Relaxed surfaces of KSbO3 (R-3)

Miller indices refer to the conventional cell with roughly a = 5.4 Å, c = 18.1 Å. A slab's termination, or an adsorbate's site, needn't be the most stable one. Unless it was free, the lattice is the bulk crystal's, which may come from another functional.

A (0001) slab (6 K, 18 O and 6 Sb atoms), relaxed in r2SCAN+rVV10:
30
Lattice="5.3815 0 0 -2.6907 4.6605 0 0 0 32.822" pbc="T T F"
K 0 0 7.927
O 2.143 0.01 9.219
O 4.301 1.851 9.219
O 1.628 2.8 9.219
Sb 0 3.107 10.327
Sb 2.691 1.553 10.38
O 1.054 1.853 11.492
O -1.613 2.822 11.492
O 0.56 4.647 11.492
K 0 0 12.944
K 0 3.107 13.829
O 1.603 0.284 15.274
O 4.334 1.246 15.274
O 2.135 3.131 15.274
Sb 2.691 1.553 16.359
Sb 0 0 16.463
O 3.738 0.307 17.548
O 1.088 1.27 17.548
O 3.246 3.083 17.548
K 0 3.107 18.993
K 2.691 1.553 19.878
O -0.56 1.567 21.33
O 1.613 3.392 21.33
O -1.054 4.361 21.33
Sb 0 0 22.442
Sb 0 3.107 22.495
O 0.548 1.544 23.603
O -1.628 3.414 23.603
O 1.08 4.363 23.603
K 2.691 1.553 24.895
